Relaxed surfaces of MoNb3N5 (Cm)

Miller indices refer to the conventional cell with roughly a = 9.6 Å, b = 4.3 Å, c = 6.8 Å, beta = 135.0°. A slab's termination, or an adsorbate's site, needn't be the most stable one. Unless it was free, the lattice is the bulk crystal's, which may come from another functional.

A (010) slab (10 Mo, 50 N and 30 Nb atoms), relaxed in r2SCAN:
90
Lattice="9.6811 0 0 -0.0669 9.6607 0 0 0 23.3326" pbc="T T F"
N 4.797 4.806 7.176
N 9.604 9.636 7.176
N 2.801 1.058 7.33
N 8.616 2.897 7.301
N 7.608 5.889 7.33
N 3.742 7.727 7.301
N 5.882 2.01 7.383
N 1.98 3.722 7.385
N 1.008 6.84 7.383
N 6.788 8.553 7.385
Nb 0.744 1.912 7.537
Nb 3.929 2.895 7.52
Nb 6.913 3.928 7.536
Nb 5.551 6.742 7.537
Nb 8.736 7.726 7.52
Nb 2.039 8.758 7.536
Mo 7.715 0.899 7.64
Mo 2.841 5.73 7.64
Mo 3.017 0.886 9.457
Nb 5.644 1.813 9.492
N 1.003 1.917 9.531
N 3.82 2.923 9.534
Nb 8.757 2.974 9.485
N 6.766 3.819 9.541
Nb 1.888 3.945 9.48
N -0.007 4.782 9.544
Mo 7.824 5.716 9.457
Nb 0.77 6.643 9.492
N 5.81 6.748 9.531
Nb 3.883 7.804 9.485
N 8.627 7.754 9.534
N 1.892 8.649 9.541
Nb 6.695 8.775 9.48
N 4.8 9.613 9.544
N 7.739 1 9.62
N 2.865 5.83 9.62
Mo 7.82 0.878 11.666
N 2.838 1.073 11.666
Nb 0.793 1.903 11.666
N 5.875 2.031 11.666
N 8.616 2.907 11.666
Nb 3.911 2.975 11.666
N 1.929 3.78 11.666
Nb 6.774 3.982 11.666
N 4.868 4.801 11.666
Mo 2.946 5.708 11.666
N 7.645 5.903 11.666
Nb 5.6 6.733 11.666
N 1.001 6.861 11.666
N 3.742 7.738 11.666
Nb 8.718 7.805 11.666
N 6.736 8.61 11.666
Nb 1.901 8.812 11.666
N -0.006 9.632 11.666
N 7.739 1 13.712
N 2.865 5.83 13.712
Nb 5.644 1.813 13.841
N 1.003 1.917 13.801
N 3.82 2.923 13.798
Nb 8.757 2.974 13.847
N 6.766 3.819 13.792
N -0.007 4.782 13.788
Nb 0.77 6.643 13.841
N 5.81 6.748 13.801
Nb 3.883 7.804 13.847
N 8.627 7.754 13.798
N 1.892 8.649 13.792
N 4.8 9.613 13.788
Mo 3.017 0.886 13.876
Nb 1.888 3.945 13.853
Mo 7.824 5.716 13.876
Nb 6.695 8.775 13.853
Mo 7.715 0.899 15.692
Mo 2.841 5.73 15.692
Nb 0.744 1.912 15.796
Nb 3.929 2.895 15.813
Nb 6.913 3.928 15.797
Nb 5.551 6.742 15.796
Nb 8.736 7.726 15.813
Nb 2.039 8.758 15.797
N 5.882 2.01 15.95
N 1.98 3.722 15.948
N 1.008 6.84 15.95
N 6.788 8.553 15.948
N 2.801 1.058 16.002
N 8.616 2.897 16.032
N 7.608 5.889 16.002
N 3.742 7.727 16.032
N 4.797 4.806 16.157
N 9.604 9.636 16.157

A (201) slab (10 Mo, 50 N and 30 Nb atoms), relaxed in r2SCAN with the first 18 atoms held:
90
Lattice="4.2763 0 0 0 21.6983 0 0 0 23.606" pbc="T T F"
Mo 2.138 2.292 11.704
N 0 6.493 11.718
Nb 2.138 10.713 11.7
Mo 0 13.141 11.704
N 2.138 17.343 11.718
Nb 0 21.562 11.7
N 2.138 4.363 11.8
N 2.138 8.586 11.751
N 0 15.212 11.8
N 0 19.435 11.751
N 2.138 0.018 11.859
N 0 2.074 11.873
Nb 2.138 6.431 11.906
Nb 0 8.661 11.87
N 0 10.867 11.859
N 2.138 12.923 11.873
Nb 0 17.28 11.906
Nb 2.138 19.51 11.87
N 2.138 8.705 7.344
N 0 10.793 7.303
N 0 19.554 7.344
N 2.138 21.642 7.303
N 2.138 4.168 7.438
N 0 6.535 7.418
N 0 15.018 7.438
N 2.138 17.385 7.418
N 0 2.153 7.465
N 2.138 13.002 7.465
Nb 2.138 2.043 7.64
Mo 0 4.659 7.609
Nb 0 8.61 7.616
Nb 0 12.892 7.64
Mo 2.138 15.508 7.609
Nb 2.138 19.459 7.616
Nb 2.138 10.773 7.719
Nb 0 21.622 7.719
Nb 0 6.391 9.508
Nb 2.138 17.24 9.508
N 2.138 2.125 9.579
Nb 2.138 4.354 9.631
N 0 8.606 9.628
Mo 2.138 8.772 9.564
N 0 12.974 9.579
Nb 0 15.203 9.631
N 2.138 19.455 9.628
Mo 0 19.621 9.564
N 0 0.025 9.678
N 0 4.274 9.681
N 2.138 10.874 9.678
N 2.138 15.123 9.681
Nb 0 2.189 9.793
N 2.138 6.541 9.757
Nb 2.138 13.038 9.793
N 0 17.39 9.757
N 2.138 2.114 13.859
Mo 0 6.604 13.882
N 0 8.729 13.935
N 2.138 10.831 13.9
N 0 12.964 13.859
Mo 2.138 17.453 13.882
N 2.138 19.578 13.935
N 0 21.68 13.9
Nb 2.138 0.021 14.045
Nb 2.138 4.195 13.972
N 0 4.367 14.007
N 2.138 6.452 14.037
Nb 0 10.871 14.045
Nb 0 15.044 13.972
N 2.138 15.216 14.007
N 0 17.302 14.037
Nb 0 2.148 14.074
Nb 2.138 12.998 14.074
Mo 0 0.188 15.923
Nb 0 8.617 15.896
Mo 2.138 11.037 15.923
Nb 2.138 19.466 15.896
Nb 2.138 6.606 15.952
Nb 0 17.455 15.952
Nb 0 4.112 16.06
Nb 2.138 14.961 16.06
N 0 2.118 16.187
N 2.138 4.45 16.172
N 0 6.451 16.226
N 0 10.716 16.182
N 2.138 12.967 16.187
N 0 15.299 16.172
N 2.138 17.301 16.226
N 2.138 21.565 16.182
N 2.138 8.707 16.274
N 0 19.556 16.274

A (40-3) slab (6 Mo, 30 N and 18 Nb atoms, net moment 0.6 μB), relaxed in r2SCAN with the first 18 atoms held:
54
Lattice="4.2763 0 0 2.1382 10.7757 0 0 0 25.8874" pbc="T T F"
Nb 2.138 6.574 11.73
N 2.138 0.058 11.773
N 4.276 2.091 11.77
Nb 4.276 4.214 11.788
Nb 2.138 10.714 11.848
N 2.138 4.401 11.85
N 4.276 6.416 11.884
N 2.138 8.63 11.889
Mo 2.138 2.261 11.988
Nb 2.138 0.114 13.899
N 4.276 4.374 13.943
N 2.138 6.407 13.94
Nb 2.138 4.254 14.018
Nb 2.138 8.529 13.958
N 4.276 8.717 14.02
N 2.138 2.17 14.059
N 2.138 10.732 14.054
Mo 4.276 6.577 14.158
N 2.138 4.297 7.263
N 2.138 0.08 7.422
N 4.276 2.296 7.425
N 4.276 6.531 7.384
N 2.138 8.499 7.45
Nb 2.138 2.057 7.592
Nb 2.138 6.343 7.647
Nb 4.276 8.863 7.59
Mo 4.276 4.417 7.788
Nb 4.276 2.174 9.537
Nb 4.276 10.689 9.535
Nb 4.276 6.404 9.634
N 2.138 6.502 9.627
N 4.276 0.071 9.681
N 2.138 2.1 9.677
N 4.276 4.267 9.702
N 4.276 8.516 9.657
Mo 2.138 8.727 9.72
Nb 4.276 4.441 16.125
N 4.276 10.755 16.102
Nb 2.138 2.067 16.219
N 4.276 2.3 16.23
N 2.138 4.331 16.159
N 4.276 6.56 16.213
N 2.138 8.724 16.175
Nb 4.276 8.671 16.235
Mo 4.276 0.15 16.368
Mo 2.138 4.504 18.102
Nb 4.276 6.441 18.152
Nb 2.138 8.748 18.211
Nb 4.276 1.963 18.275
N 2.138 2.385 18.372
N 4.276 4.293 18.434
N 4.276 8.563 18.408
N 2.138 10.757 18.428
N 2.138 6.548 18.552

A (401) slab (8 Mo, 40 N and 24 Nb atoms, net moment 1.6 μB), relaxed in r2SCAN with the first 27 atoms held:
72
Lattice="4.2763 0 0 -2.1382 17.4972 0 0 0 25.2606" pbc="T T F"
Nb 0 12.383 10.662
Nb 2.138 14.44 10.746
N 0 14.574 10.922
Mo 0 16.849 11.048
N 2.138 16.612 11.189
N 2.138 1.395 11.399
N 0 3.52 11.58
Nb 2.138 3.435 11.759
N 2.138 5.593 11.871
Nb 0 5.652 11.998
Nb 2.138 7.709 12.082
N 0 7.843 12.258
Mo 0 10.119 12.385
N 2.138 9.881 12.525
N 0 12.162 12.735
N 2.138 14.287 12.916
Nb 0 14.202 13.095
N 0 16.359 13.207
Nb 2.138 16.419 13.334
Nb 2.138 0.979 13.418
N 0 1.112 13.594
Mo 0 3.388 13.721
N 2.138 3.151 13.862
N 0 5.431 14.071
N 2.138 7.556 14.253
Nb 0 7.471 14.431
N 0 9.629 14.543
N 0 4.298 7.472
N 2.138 6.38 7.564
N 0 8.426 7.717
Nb 0 6.21 7.802
Nb 2.138 8.378 8.148
N 2.138 10.587 8.143
Nb 0 10.438 8.329
N 0 12.556 8.42
Mo 2.138 12.952 8.63
N 2.138 14.832 8.686
N 0 16.96 8.879
N 0 1.515 9.043
Nb 2.138 16.865 9.14
Nb 0 3.618 9.172
Nb 2.138 1.472 9.427
N 2.138 3.697 9.601
N 0 5.814 9.756
Mo 2.138 6.061 9.771
N 2.138 8.138 10.072
N 0 10.22 10.263
Nb 2.138 10.254 10.49
N 2.138 12.331 10.643
Nb 2.138 9.644 14.718
Nb 0 11.721 14.856
N 2.138 11.819 14.906
Mo 2.138 14.009 15.092
N 0 13.943 15.198
N 2.138 16.189 15.341
N 2.138 0.839 15.606
Nb 0 1.005 15.784
Nb 2.138 3.119 15.836
Nb 0 5.162 16.039
N 0 3.035 16.059
Mo 2.138 7.472 16.303
N 2.138 5.152 16.415
N 0 7.144 16.573
N 2.138 9.357 16.807
Nb 2.138 11.321 16.931
N 0 11.64 17.093
Nb 0 13.727 17.124
Nb 2.138 15.769 17.219
N 2.138 13.584 17.404
Mo 2.138 0.224 17.51
N 0 15.739 17.72
N 0 0.318 17.786

A (10-1) slab (6 Mo, 30 N and 18 Nb atoms), relaxed in r2SCAN with the first 18 atoms held:
54
Lattice="4.2763 0 0 0 13.6294 0 0 0 24.4815" pbc="T T F"
N 2.138 5.507 10.821
N 2.138 12.322 10.821
Nb 0 5.37 10.854
Nb 0 12.185 10.854
N 0 0.621 11.466
N 0 7.436 11.466
Mo 2.138 0.713 11.726
Mo 2.138 7.527 11.726
Nb 0 2.627 12.158
Nb 0 9.442 12.158
N 2.138 2.785 12.277
N 2.138 9.6 12.277
Nb 2.138 4.883 12.855
Nb 2.138 11.698 12.855
N 0 4.684 12.951
N 0 11.499 12.951
N 2.138 6.781 13.66
N 2.138 13.596 13.66
N 0 2.176 7.372
N 0 8.991 7.372
Nb 2.138 2.233 7.653
Nb 2.138 9.047 7.653
N 2.138 4.207 7.823
N 2.138 11.022 7.823
Mo 0 4.053 8.385
Mo 0 10.867 8.385
N 0 6.169 8.717
N 0 12.983 8.717
Nb 2.138 5.955 8.855
Nb 2.138 12.77 8.855
Nb 0 1.426 9.396
Nb 0 8.241 9.396
N 2.138 1.284 9.461
N 2.138 8.099 9.461
N 0 3.351 10.256
N 0 10.166 10.256
N 0 2.105 14.329
Nb 2.138 2.052 14.323
N 0 8.92 14.329
Nb 2.138 8.867 14.323
N 2.138 4.083 14.886
N 2.138 10.898 14.886
Mo 0 4.168 15.366
Mo 0 10.982 15.366
Nb 2.138 6.163 15.495
Nb 2.138 12.978 15.495
N 0 6.132 15.859
N 0 12.947 15.859
Nb 0 1.32 16.176
Nb 0 8.135 16.176
N 2.138 1.219 16.399
N 2.138 8.034 16.399
N 0 3.301 16.853
N 0 10.116 16.853

A (401) slab (8 Mo, 40 N and 24 Nb atoms, net moment 0.8 μB), relaxed in r2SCAN with the first 27 atoms held:
72
Lattice="4.2763 0 0 -2.1382 17.4972 0 0 0 25.2891" pbc="T T F"
N 2.138 3.807 10.741
Mo 2.138 6.083 10.867
N 0 5.846 11.008
N 2.138 8.126 11.218
N 0 10.251 11.399
Nb 2.138 10.166 11.577
N 2.138 12.324 11.689
Nb 0 12.383 11.817
Nb 2.138 14.44 11.901
N 0 14.574 12.077
Mo 0 16.849 12.203
N 2.138 16.612 12.344
N 2.138 1.395 12.554
N 0 3.52 12.735
Nb 2.138 3.435 12.914
N 2.138 5.593 13.026
Nb 0 5.652 13.153
Nb 2.138 7.709 13.237
N 0 7.843 13.413
Mo 0 10.119 13.54
N 2.138 9.881 13.68
N 0 12.162 13.89
N 2.138 14.287 14.071
Nb 0 14.202 14.25
N 0 16.359 14.362
Nb 2.138 16.419 14.489
Nb 2.138 0.979 14.573
N 2.138 12.973 7.341
N 0 15.094 7.608
Nb 0 13.08 7.687
Nb 2.138 15.028 7.976
N 2.138 17.259 7.968
Nb 0 17.165 8.148
N 2.138 1.756 8.191
Mo 0 2.2 8.433
N 0 4.09 8.49
N 2.138 6.249 8.693
N 0 8.327 8.829
Nb 0 6.094 8.966
Nb 2.138 8.263 9.245
N 2.138 10.472 9.272
Nb 0 10.306 9.367
Mo 2.138 12.692 9.538
N 0 12.643 9.612
N 2.138 14.837 9.9
N 0 16.952 10.081
Nb 2.138 16.99 10.3
N 0 1.571 10.444
Nb 2.138 1.663 10.399
Nb 0 3.68 10.55
N 0 1.093 14.708
Mo 0 3.276 14.901
N 2.138 3.183 15.001
N 0 5.445 15.171
N 2.138 7.6 15.437
Nb 0 7.702 15.56
N 0 9.758 15.74
Nb 0 11.891 15.875
Nb 2.138 9.811 16.081
Mo 2.138 14.225 16.115
N 2.138 11.915 16.223
N 0 13.895 16.374
N 2.138 16.11 16.592
Nb 0 0.588 16.723
N 2.138 0.898 16.86
Nb 2.138 3.008 16.929
Nb 0 5.018 17.05
N 0 2.83 17.208
Mo 2.138 7.14 17.36
N 2.138 5.039 17.537
N 0 7.049 17.569
N 2.138 8.992 17.772

A (100) slab (6 Mo, 30 N and 18 Nb atoms), relaxed in r2SCAN with the first 18 atoms held:
54
Lattice="4.2763 0 0 0 13.7241 0 0 0 24.3522" pbc="T T F"
N 0 3.504 10.797
N 0 10.366 10.797
N 2.138 5.553 11.389
N 2.138 12.415 11.389
Nb 0 5.435 11.547
Nb 0 12.297 11.547
N 0 0.667 12.077
N 0 7.529 12.077
Nb 2.138 0.701 12.214
Nb 2.138 7.563 12.214
Nb 0 2.702 12.697
Nb 0 9.564 12.697
N 2.138 2.799 12.896
N 2.138 9.661 12.896
Mo 2.138 5.006 13.463
Mo 2.138 11.868 13.463
N 0 4.746 13.555
N 0 11.608 13.555
N 2.138 0.221 7.511
N 2.138 7.083 7.511
N 0 2.221 7.968
N 0 9.083 7.968
Nb 2.138 2.062 8.178
Nb 2.138 8.924 8.178
N 2.138 4.142 8.563
N 2.138 11.004 8.563
Nb 0 4.049 8.917
Nb 0 10.911 8.917
Nb 2.138 6.155 9.072
Nb 2.138 13.017 9.072
N 0 6.166 9.493
N 0 13.028 9.493
N 2.138 1.347 10.053
Mo 0 1.504 10.064
N 2.138 8.209 10.053
Mo 0 8.366 10.064
N 2.138 0.153 14.174
N 2.138 7.015 14.174
N 0 2.185 14.814
N 0 9.047 14.814
Nb 2.138 2.305 14.998
Nb 2.138 9.167 14.998
Nb 0 4.314 15.483
Nb 0 11.176 15.483
N 2.138 4.246 15.672
N 2.138 11.108 15.672
Nb 2.138 6.335 15.988
Nb 2.138 13.197 15.988
N 0 6.168 16.482
N 0 13.03 16.482
Mo 0 1.325 16.609
Mo 0 8.187 16.609
N 2.138 1.334 16.908
N 2.138 8.196 16.908

A (100) slab (6 Mo, 30 N and 18 Nb atoms, net moment 1 μB), relaxed in r2SCAN with the first 20 atoms held:
54
Lattice="4.2763 0 0 0 13.7241 0 0 0 25.002" pbc="T T F"
N 2.138 0.066 10.797
N 2.138 6.928 10.797
N 0 2.115 11.389
N 0 8.977 11.389
Nb 2.138 1.997 11.547
Nb 2.138 8.859 11.547
N 2.138 4.091 12.077
N 2.138 10.953 12.077
Nb 0 4.125 12.214
Nb 0 10.987 12.214
Nb 2.138 6.126 12.697
Nb 2.138 12.988 12.697
N 0 6.223 12.896
N 0 13.085 12.896
Mo 0 1.568 13.463
Mo 0 8.43 13.463
N 2.138 1.308 13.555
N 2.138 8.17 13.555
N 0 3.504 14.205
N 0 10.366 14.205
N 0 3.627 7.506
N 2.138 12.362 7.883
N 2.138 5.678 7.987
Nb 0 5.434 8.189
Nb 0 12.399 8.255
N 0 7.658 8.512
N 0 0.625 8.595
Nb 2.138 0.516 8.912
Nb 2.138 7.51 8.923
Nb 0 2.676 9.078
N 2.138 9.634 9.332
Nb 0 9.488 9.433
N 2.138 2.654 9.48
N 0 4.665 10.02
Mo 2.138 11.697 9.999
Mo 2.138 4.979 10.115
N 0 11.693 10.12
N 2.138 5.594 14.848
N 2.138 12.411 14.788
Nb 0 5.618 14.95
Nb 0 12.516 14.99
Nb 2.138 0.833 15.487
N 0 7.631 15.533
N 0 0.742 15.642
Nb 2.138 7.611 15.866
Nb 0 2.825 16.011
Nb 0 9.721 16.032
N 2.138 2.713 16.473
N 2.138 9.59 16.456
Mo 2.138 11.602 16.609
Mo 2.138 4.812 16.666
N 0 4.682 16.885
N 0 11.591 16.929
N 2.138 6.551 17.405

A (10-1) slab (6 Mo, 30 N and 18 Nb atoms, net moment 0.3 μB), relaxed in r2SCAN with the first 20 atoms held:
54
Lattice="4.2763 0 0 0 13.6294 0 0 0 25.0731" pbc="T T F"
N 2.138 6.781 10.821
N 2.138 13.596 10.821
Nb 2.138 1.956 11.446
N 0 2.093 11.413
Nb 2.138 8.771 11.446
N 0 8.907 11.413
N 2.138 4.021 12.057
N 2.138 10.836 12.057
Mo 0 4.113 12.318
Mo 0 10.928 12.318
Nb 2.138 6.027 12.75
Nb 2.138 12.842 12.75
N 0 6.186 12.869
N 0 13 12.869
Nb 0 1.469 13.446
Nb 0 8.284 13.446
N 2.138 1.27 13.542
N 2.138 8.085 13.542
N 0 3.367 14.252
N 0 10.182 14.252
N 0 10.494 7.477
N 2.138 5.533 7.896
N 2.138 12.477 7.993
Nb 0 5.655 8.198
Nb 0 12.352 8.155
N 0 0.837 8.397
N 0 7.484 8.616
Mo 2.138 7.457 8.946
Mo 2.138 0.676 8.985
Nb 0 9.541 9.023
N 2.138 2.793 9.337
N 2.138 9.556 9.408
Nb 0 2.527 9.47
N 0 4.699 10.026
Nb 2.138 4.845 9.966
N 0 11.484 10.037
Nb 2.138 11.678 10.001
N 2.138 12.229 14.819
N 2.138 5.513 14.936
Nb 0 12.264 14.918
Nb 0 5.484 14.954
N 0 7.503 15.521
N 0 0.64 15.623
Mo 2.138 0.755 15.555
Mo 2.138 7.521 15.985
Nb 0 2.708 16.058
Nb 0 9.582 16.085
N 2.138 9.563 16.42
N 2.138 2.598 16.487
Nb 2.138 11.543 16.706
Nb 2.138 4.649 16.769
N 0 4.582 16.988
N 0 11.513 17.02
N 2.138 6.663 17.466
